Relaxed surfaces of Mg5Rh2 (P63/mmc)

Miller indices refer to the conventional cell with roughly a = 8.5 Å, c = 7.9 Å. A slab's termination, or an adsorbate's site, needn't be the most stable one. Unless it was free, the lattice is the bulk crystal's, which may come from another functional.

A (0001) slab (80 Mg and 32 Rh atoms), relaxed in PBEsol:
112
Lattice="8.5148 0 0 0 14.7481 0 0 0 30.3434" pbc="T T F"
Mg 0 14.744 7.24
Mg 0 11.926 7.733
Mg 2.431 1.383 7.774
Mg 6.084 1.383 7.774
Mg 4.257 5.022 7.768
Mg 2.125 8.56 7.77
Mg 6.39 8.56 7.77
Rh 0 9.663 8.907
Rh 4.257 2.685 8.967
Mg 2.655 11.275 9.03
Mg 5.86 11.275 9.03
Mg 4.257 14.022 9.021
Rh 0 1.804 9.131
Mg 1.646 4.037 9.059
Mg 6.869 4.037 9.059
Mg 0 6.805 9.092
Rh 1.547 13.815 9.118
Rh 6.968 13.815 9.118
Rh 2.807 6.555 9.347
Rh 5.708 6.555 9.347
Rh 4.257 9.014 9.307
Mg 2.535 1.462 10.625
Mg 5.98 1.462 10.625
Mg 0 11.792 10.599
Mg 4.257 4.547 10.73
Mg 1.747 8.814 10.687
Mg 6.768 8.814 10.687
Mg 0 14.745 11.063
Mg 4.257 7.39 11.366
Mg 0 2.85 11.618
Mg 4.257 10.235 11.649
Mg 2.452 13.315 11.592
Mg 6.063 13.315 11.592
Mg 1.767 5.955 11.698
Mg 6.748 5.955 11.698
Rh 1.527 0.873 13.122
Rh 6.988 0.873 13.122
Rh 0 12.972 13.117
Mg 4.257 0.56 13.151
Mg 2.63 3.388 13.205
Mg 5.885 3.388 13.205
Rh 0 4.895 13.23
Rh 4.257 5.577 13.244
Mg 0 7.982 13.249
Rh 2.683 8.292 13.237
Rh 5.832 8.292 13.237
Mg 1.619 10.779 13.185
Mg 6.896 10.779 13.185
Rh 4.257 12.309 13.152
Mg 0 2.777 14.621
Mg 2.427 13.337 14.605
Mg 6.088 13.337 14.605
Mg 1.82 5.979 14.688
Mg 6.695 5.979 14.688
Mg 4.257 10.207 14.66
Mg 0 14.726 15.141
Mg 4.257 7.396 15.203
Mg 2.438 1.395 15.656
Mg 6.077 1.395 15.656
Mg 4.257 4.597 15.722
Mg 1.831 8.785 15.739
Mg 6.684 8.785 15.739
Mg 0 11.915 15.684
Rh 0 1.797 17.1
Rh 4.257 2.479 17.113
Mg 1.627 3.986 17.138
Mg 6.888 3.986 17.138
Rh 1.575 13.83 17.107
Rh 6.94 13.83 17.107
Mg 4.257 14.14 17.095
Rh 2.73 6.501 17.221
Rh 5.785 6.501 17.221
Mg 0 6.814 17.193
Rh 4.257 9.15 17.227
Rh 0 9.813 17.191
Mg 2.639 11.343 17.158
Mg 5.876 11.343 17.158
Mg 2.49 1.419 18.645
Mg 6.025 1.419 18.645
Mg 4.257 4.524 18.726
Mg 0 11.887 18.695
Mg 1.806 8.807 18.751
Mg 6.709 8.807 18.751
Mg 0 14.732 18.978
Mg 4.257 7.377 19.28
Mg 0 2.827 19.614
Mg 1.723 5.912 19.719
Mg 6.792 5.912 19.719
Mg 4.257 10.33 19.744
Mg 2.511 13.308 19.656
Mg 6.004 13.308 19.656
Rh 1.451 0.819 20.996
Rh 7.064 0.819 20.996
Rh 0 13.108 21.036
Rh 4.257 5.57 21.213
Rh 2.71 8.307 21.226
Rh 5.805 8.307 21.226
Mg 4.257 0.569 21.251
Mg 2.612 3.337 21.284
Mg 5.903 3.337 21.284
Mg 0 8.1 21.322
Mg 1.602 10.847 21.313
Mg 6.913 10.847 21.313
Rh 0 4.689 21.376
Rh 4.257 12.459 21.436
Mg 0 2.352 22.575
Mg 1.827 5.991 22.57
Mg 6.688 5.991 22.57
Mg 4.257 10.196 22.611
Mg 2.132 13.563 22.573
Mg 6.382 13.563 22.573
Mg 4.257 7.378 23.103

A (0001) slab (40 Mg and 16 Rh atoms), relaxed in PBEsol with the first 24 atoms held:
56
Lattice="8.5148 0 0 -4.2574 7.374 0 0 0 29.832" pbc="T T F"
Mg 0 2.821 11.682
Mg -1.815 5.964 11.682
Mg 1.815 5.964 11.682
Mg 4.257 0.594 13.171
Rh 1.54 0.889 13.171
Rh 6.975 0.889 13.171
Mg 2.643 3.39 13.171
Mg 5.872 3.39 13.171
Rh 0 4.916 13.171
Rh 4.257 5.596 13.171
Mg 0 2.821 14.66
Mg -1.815 5.964 14.66
Mg 1.815 5.964 14.66
Mg 0 0 15.172
Mg 2.443 1.41 15.683
Mg 6.072 1.41 15.683
Mg 4.257 4.553 15.683
Rh 0 1.778 17.172
Rh 4.257 2.458 17.172
Mg -1.615 3.984 17.172
Mg 1.615 3.984 17.172
Rh -2.717 6.485 17.172
Rh 2.717 6.485 17.172
Mg 0 6.78 17.172
Mg 0 0 7.249
Mg 2.398 1.384 7.788
Mg 6.117 1.384 7.788
Mg 4.257 4.605 7.788
Rh 4.257 2.458 9.096
Mg -1.589 3.998 9.102
Mg 1.589 3.998 9.102
Mg 0 6.751 9.102
Rh 0 1.764 9.184
Rh -2.73 6.492 9.184
Rh 2.73 6.492 9.184
Mg 2.471 1.427 10.679
Mg 6.043 1.427 10.679
Mg 4.257 4.52 10.679
Mg 0 0 11.164
Mg 2.471 1.426 18.712
Mg 6.044 1.426 18.712
Mg 4.257 4.521 18.712
Mg 0 0 19.095
Mg 0 2.915 19.725
Mg -1.733 5.916 19.725
Mg 1.733 5.916 19.725
Rh 1.455 0.84 21.088
Rh 7.06 0.84 21.088
Rh 4.257 5.694 21.088
Mg 4.257 0.574 21.318
Mg 2.625 3.4 21.318
Mg 5.889 3.4 21.318
Rh 0 4.916 21.507
Mg 0 2.477 22.604
Mg -2.112 6.136 22.604
Mg 2.112 6.136 22.604

A (10-10) slab (80 Mg and 32 Rh atoms), relaxed in PBEsol:
112
Lattice="8.0017 0 0 0 17.0296 0 0 0 29.0881" pbc="T T F"
Mg 4.194 0 7.074
Mg 7.809 0 7.074
Mg 6.001 4.347 7.965
Mg 6.001 12.683 7.965
Rh 6.001 1.542 8.3
Rh 6.001 15.487 8.3
Mg 0.467 6.231 8.435
Mg 3.534 6.231 8.435
Rh 6.001 7.136 8.373
Rh 6.001 9.894 8.373
Mg 0.467 10.799 8.435
Mg 3.534 10.799 8.435
Mg 0.481 2.568 8.541
Mg 3.52 2.568 8.541
Mg 0.481 14.461 8.541
Mg 3.52 14.461 8.541
Rh 2 0 8.826
Rh 2 8.515 9.085
Rh 2 4.417 9.593
Rh 2 12.612 9.593
Mg 4.447 0 9.948
Mg 7.556 0 9.948
Mg 4.452 8.515 10.053
Mg 7.55 8.515 10.053
Mg 6.001 2.621 10.647
Mg 6.001 5.938 10.635
Mg 6.001 11.091 10.635
Mg 6.001 14.409 10.647
Mg 2 1.648 11.075
Mg 2 6.867 11.136
Mg 2 10.163 11.136
Mg 2 15.381 11.075
Mg 0.514 4.248 11.702
Mg 3.486 4.248 11.702
Mg 0.514 12.782 11.702
Mg 3.486 12.782 11.702
Rh 6.001 0 11.986
Rh 6.001 8.515 12.134
Rh 6.001 4.262 12.758
Rh 6.001 12.768 12.758
Mg 4.518 1.779 13.143
Mg 7.485 1.779 13.143
Mg 4.518 15.251 13.143
Mg 7.485 15.251 13.143
Mg 4.51 6.697 13.159
Mg 7.492 6.697 13.159
Mg 4.51 10.333 13.159
Mg 7.492 10.333 13.159
Rh 2 2.702 13.614
Rh 2 5.781 13.63
Rh 2 11.249 13.63
Rh 2 14.327 13.614
Mg 2 0 13.893
Mg 2 8.515 13.944
Mg 0 4.232 14.544
Mg 4.001 4.232 14.544
Mg 0 12.798 14.544
Mg 4.001 12.798 14.544
Mg 6.001 8.515 15.144
Mg 6.001 0 15.195
Rh 6.001 2.702 15.474
Rh 6.001 5.781 15.458
Rh 6.001 11.249 15.458
Rh 6.001 14.327 15.474
Mg 0.517 1.779 15.945
Mg 3.484 1.779 15.945
Mg 0.509 6.697 15.929
Mg 3.491 6.697 15.929
Mg 0.509 10.333 15.929
Mg 3.491 10.333 15.929
Mg 0.517 15.251 15.945
Mg 3.484 15.251 15.945
Rh 2 4.262 16.33
Rh 2 12.768 16.33
Rh 2 8.515 16.954
Rh 2 0 17.102
Mg 4.515 4.248 17.387
Mg 7.487 4.248 17.387
Mg 4.515 12.782 17.387
Mg 7.487 12.782 17.387
Mg 6.001 1.648 18.013
Mg 6.001 6.867 17.952
Mg 6.001 10.163 17.952
Mg 6.001 15.381 18.013
Mg 2 2.621 18.441
Mg 2 14.409 18.441
Mg 2 5.938 18.453
Mg 2 11.091 18.453
Mg 0.451 8.515 19.035
Mg 3.549 8.515 19.035
Mg 0.446 0 19.14
Mg 3.555 0 19.14
Rh 6.001 4.417 19.495
Rh 6.001 12.612 19.495
Rh 6.001 8.515 20.003
Rh 6.001 0 20.262
Mg 4.482 2.568 20.547
Mg 7.521 2.568 20.547
Mg 4.482 14.461 20.547
Mg 7.521 14.461 20.547
Mg 4.468 6.231 20.653
Mg 7.535 6.231 20.653
Rh 2 7.136 20.715
Rh 2 9.894 20.715
Mg 4.468 10.799 20.653
Mg 7.535 10.799 20.653
Rh 2 1.542 20.788
Rh 2 15.487 20.788
Mg 2 4.347 21.123
Mg 2 12.683 21.123
Mg 0.193 0 22.014
Mg 3.808 0 22.014

A (10-11) slab (80 Mg and 32 Rh atoms), relaxed in PBEsol:
112
Lattice="11.6846 0 0 5.4797 15.859 0 0 0 25.1851" pbc="T T F"
Mg 0.517 0.19 6.955
Mg 3.735 1.455 7.492
Mg 12.463 9.452 7.529
Mg 11.855 4.719 8.147
Mg 8.799 12.506 8.154
Rh 1.27 2.214 8.27
Rh 10.968 7.362 8.286
Rh 9.943 9.971 8.291
Rh 7.916 15.087 8.281
Mg 7.099 0.923 8.361
Mg 5.874 4.154 8.383
Mg 8.96 5.706 8.403
Mg 4.058 8.879 8.405
Mg 7.343 9.832 8.429
Mg 14.452 12.077 8.385
Mg 10.324 2.047 8.458
Mg 5.874 13.425 8.481
Mg 15.057 15.034 8.881
Mg 6.472 7.106 9.045
Mg 3.019 3.864 9.219
Mg 13.396 7.179 9.236
Mg 11.599 11.757 9.235
Mg 10.319 15.053 9.221
Rh 4.129 6.21 9.253
Rh 12.737 14.104 9.257
Rh 0.194 0.076 9.756
Rh 5.171 2.022 9.789
Rh 13.817 9.977 9.844
Rh 8.841 8.032 9.864
Mg 2.716 1.061 10.108
Rh 9.867 3.957 10.076
Rh 6.838 11.728 10.122
Mg 11.387 9.03 10.187
Mg 12.195 2.931 10.715
Mg 10.961 6.226 10.706
Mg 9.18 10.8 10.725
Mg 7.855 14.055 10.739
Mg 7.565 2.96 10.781
Mg 4.492 10.9 10.845
Mg 5.036 4.697 11.171
Mg 3.792 7.92 11.204
Mg 13.638 12.602 11.199
Mg 12.355 15.836 11.166
Mg 9.881 1.036 11.318
Mg 4.87 13.874 11.334
Mg 8.016 5.932 11.351
Mg 6.82 9.016 11.369
Mg 2.144 5.422 11.746
Mg 10.75 13.338 11.752
Rh 2.953 2.873 11.96
Rh 12.744 7.855 12.036
Rh 11.591 10.81 12.043
Rh 9.602 15.756 11.968
Mg 1.219 0.475 12.432
Mg 9.82 8.417 12.485
Mg 5.45 2.137 12.554
Mg 14.092 10.08 12.631
Mg 9.721 3.8 12.7
Mg 6.638 11.743 12.754
Rh 7.95 1.407 13.142
Rh 6.798 4.362 13.149
Rh 4.904 9.345 13.225
Rh 15.419 12.32 13.218
Mg 5.713 6.795 13.44
Mg 14.271 14.738 13.433
Mg 12.721 3.201 13.816
Mg 11.525 6.286 13.835
Mg 9.66 11.182 13.867
Mg 8.466 14.202 13.851
Mg 4.065 4.298 13.981
Mg 2.821 7.521 14.014
Mg 12.666 12.24 14.02
Mg 11.383 15.475 13.987
Mg 3.365 1.317 14.34
Mg 11.976 9.258 14.404
Mg 5.482 14.021 14.446
Mg 10.361 1.417 14.46
Mg 8.58 5.991 14.479
Mg 7.346 9.287 14.47
Mg 8.154 3.187 14.998
Rh 1.019 0.489 15.063
Rh 9.674 8.261 15.109
Mg 5.141 11.156 15.077
Rh 5.724 2.241 15.341
Rh 10.7 4.185 15.321
Rh 14.37 10.195 15.396
Rh 7.663 12.141 15.429
Mg 6.145 5.038 15.949
Rh 3.728 6.008 15.932
Rh 12.285 13.972 15.929
Mg 7.943 0.461 15.95
Mg 4.838 8.353 15.966
Mg 14.702 13.023 15.965
Mg 13.069 5.112 16.141
Mg 9.964 13.043 16.305
Mg 9.217 10.171 16.727
Mg 7.462 14.651 16.704
Mg 5.089 0.141 16.8
Mg 12.198 2.385 16.756
Mg 3.799 3.338 16.78
Mg 10.581 6.512 16.782
Mg 13.667 8.064 16.802
Mg 12.443 11.295 16.825
Rh 9.599 2.247 16.894
Rh 8.573 4.856 16.899
Rh 6.587 10.004 16.915
Rh 5.42 12.989 16.904
Mg 7.686 7.498 17.038
Mg 16.222 15.571 17.031
Mg 7.079 2.765 17.656
Mg 4.122 10.762 17.694
Mg 7.339 12.028 18.23

A (11-20) slab (60 Mg and 24 Rh atoms), relaxed in PBEsol:
84
Lattice="8.0017 0 0 0 14.7481 0 0 0 28.2897" pbc="T T F"
Rh 6.001 0.777 7.544
Rh 2 13.971 7.544
Mg 0.459 1.42 8.064
Mg 3.542 1.42 8.064
Mg 4.46 13.328 8.064
Mg 7.543 13.328 8.064
Mg 6.001 3.305 8.438
Mg 2 11.443 8.438
Mg 0 7.374 9.627
Mg 4.001 7.374 9.627
Mg 0.475 4.459 9.843
Mg 3.526 4.459 9.843
Mg 4.476 10.289 9.843
Mg 7.527 10.289 9.843
Rh 2 2.383 9.91
Rh 6.001 12.365 9.91
Mg 6.001 0.511 10.01
Mg 2 14.237 10.01
Rh 6.001 5.524 10.062
Rh 2 9.224 10.062
Rh 2 6.493 11.311
Rh 6.001 8.255 11.311
Mg 6.001 3.401 11.593
Mg 2 11.347 11.593
Mg 0.508 1.434 11.751
Mg 3.493 1.434 11.751
Mg 4.509 13.314 11.751
Mg 7.494 13.314 11.751
Mg 4.491 5.984 12.266
Mg 7.512 5.984 12.266
Mg 0.49 8.764 12.266
Mg 3.511 8.764 12.266
Mg 2 4.004 12.491
Mg 6.001 10.744 12.491
Rh 6.001 0.91 12.632
Rh 2 13.838 12.632
Mg 0 0 14.145
Mg 4.001 0 14.145
Rh 2 1.807 14.145
Mg 4.503 2.877 14.145
Mg 7.499 2.877 14.145
Rh 6.001 5.007 14.145
Mg 2 6.806 14.145
Mg 6.001 7.942 14.145
Rh 2 9.741 14.145
Mg 0.503 11.871 14.145
Mg 3.498 11.871 14.145
Rh 6.001 12.941 14.145
Rh 6.001 0.91 15.658
Rh 2 13.838 15.658
Mg 2 4.004 15.799
Mg 6.001 10.744 15.799
Mg 4.491 5.984 16.024
Mg 7.512 5.984 16.024
Mg 0.49 8.764 16.024
Mg 3.511 8.764 16.024
Mg 0.508 1.434 16.539
Mg 3.493 1.434 16.539
Mg 4.509 13.314 16.539
Mg 7.494 13.314 16.539
Mg 6.001 3.401 16.696
Mg 2 11.347 16.696
Rh 2 6.493 16.979
Rh 6.001 8.255 16.979
Rh 6.001 5.524 18.227
Rh 2 9.224 18.227
Mg 6.001 0.511 18.28
Mg 2 14.237 18.28
Rh 2 2.383 18.38
Mg 0.475 4.459 18.447
Mg 3.526 4.459 18.447
Mg 4.476 10.289 18.447
Mg 7.527 10.289 18.447
Rh 6.001 12.365 18.38
Mg 0 7.374 18.662
Mg 4.001 7.374 18.662
Mg 6.001 3.305 19.851
Mg 2 11.443 19.851
Mg 0.459 1.42 20.226
Mg 3.542 1.42 20.226
Mg 4.46 13.328 20.226
Mg 7.543 13.328 20.226
Rh 6.001 0.777 20.746
Rh 2 13.971 20.746
